Relaxed structures: In0.25Ga0.75As0.1875P0.8125/In0.0625Al0.9375As on In0.125Al0.875As(001)

Each layer is strained to the substrate's lattice, and an alloy is one quasirandom cell.

Bulk In0.25Ga0.75As0.1875P0.8125, strained in its (001) plane (3 As, 12 Ga, 4 In and 13 P atoms), relaxed in r2SCAN+rVV10:
32
Lattice="8.0865 0 0 0 8.0865 0 0 0 10.9231" pbc="T T T"
In 8.033 8.045 0.622
Ga 4.071 4.053 0.7
Ga 8.057 4.098 0.658
Ga 4.109 8.081 0.664
P 2.014 4.131 1.974
P 6.072 4.148 2.002
As 2.11 8.006 2.057
P 5.98 7.986 2.087
In 6.053 2.049 3.438
Ga 6.046 6.038 3.426
In 2.029 2.084 3.484
Ga 2.036 6.007 3.458
P 4.068 6.033 4.782
P 8.058 6.049 4.756
P 8.068 2.031 4.947
P 4.057 2.038 4.975
Ga 4.102 8.034 6.146
Ga 8.025 8.045 6.128
Ga 4.067 4.087 6.177
Ga 8.058 4.081 6.163
P 2.024 4.137 7.413
As 2.012 7.99 7.447
P 6.057 4.052 7.496
P 6.073 8.078 7.525
Ga 1.992 6 8.836
Ga 6.095 6.038 8.801
In 2.041 2.078 8.89
Ga 6.055 2.055 8.854
P 8.076 5.959 10.111
P 7.98 2.136 10.243
As 4.057 6.052 10.186
P 4.156 2.035 10.321

A superlattice of the two layers (22 Al, 28 As, 17 Ga, 9 In and 20 P atoms), relaxed in r2SCAN:
96
Lattice="8.0865 0 0 0 8.0865 0 0 0 33.3828" pbc="T T T"
Ga 4.088 8.046 0.645
In 8.047 8.057 0.62
Ga 0.004 4.099 0.67
Ga 4.04 4.093 0.708
P 2.014 4.148 2.009
P 6.071 4.143 1.977
As 2.111 7.992 2.068
P 5.973 7.991 2.058
In 6.041 2.05 3.421
Ga 6.047 6.04 3.404
In 2.035 2.079 3.482
Ga 2.03 6.013 3.482
P 4.075 6.033 4.778
P 8.047 6.053 4.754
P 8.062 2.032 4.926
P 4.059 2.038 4.972
Ga 8.052 4.079 6.149
Ga 4.106 8.034 6.139
Ga 8.018 8.051 6.114
Ga 4.069 4.087 6.173
P 2.019 4.135 7.401
As 2.007 7.99 7.428
P 6.058 4.049 7.49
P 6.076 8.08 7.513
Ga 6.056 2.049 8.843
Ga 1.985 6.003 8.819
Ga 6.097 6.041 8.786
In 2.035 2.072 8.876
P 8.072 5.962 10.102
P 7.976 2.128 10.236
As 4.056 6.059 10.159
P 4.156 2.023 10.297
In 8.03 8.041 11.548
Ga 4.076 4.05 11.572
Ga 8.049 4.096 11.564
Ga 4.109 8.077 11.579
P 2.032 4.126 12.836
P 6.05 4.146 12.899
As 2.114 8.003 12.974
P 5.974 7.977 13.016
In 6.031 2.056 14.345
Ga 2.058 5.974 14.333
Ga 6.023 6.018 14.35
In 2.05 2.106 14.368
P 0.001 5.948 15.603
P 4.038 6.021 15.733
P 8.078 2.124 15.801
P 4.047 2.036 15.912
Al 4.049 4.069 17.135
Al 8.079 4.083 17.09
In 0.007 8.028 17.077
Al 4.037 8.041 17.082
As 2.01 4.069 18.51
As 6.075 4.072 18.521
As 2.119 8.063 18.583
As 5.969 8.061 18.573
Al 2.032 2.038 19.911
Al 6.056 2.033 19.909
Al 2.034 6.05 19.957
Al 6.054 6.055 19.959
As 0 2.019 21.307
As 4.045 2.031 21.323
As 0.001 6.067 21.339
As 4.044 6.057 21.359
Al 0.002 0.007 22.727
Al 4.044 0.008 22.731
Al 0.001 4.037 22.726
Al 4.045 4.036 22.729
As 2.021 0.003 24.132
As 6.068 0.003 24.133
As 2.033 4.042 24.118
As 6.057 4.042 24.119
Al 2.037 2.03 25.52
Al 6.054 2.031 25.521
Al 2.037 6.058 25.522
Al 6.054 6.058 25.524
As 4.044 2.01 26.94
As 0.003 2.113 26.872
As 0.003 5.978 26.884
As 4.044 6.082 26.952
Al 4.042 4.038 28.323
In 0.001 0.01 28.393
Al 4.046 0.011 28.381
Al 0.006 4.038 28.363
As 6.044 4.031 29.734
As 2.048 4.032 29.751
As 2.127 0.02 29.891
As 5.963 0.02 29.895
Al 2.061 2.067 31.242
Al 6.032 2.079 31.233
Al 2.061 6.03 31.181
Al 6.032 6.018 31.171
As 8.085 5.963 32.483
As 0 2.142 32.574
As 4.051 6.038 32.608
As 4.05 2.055 32.7
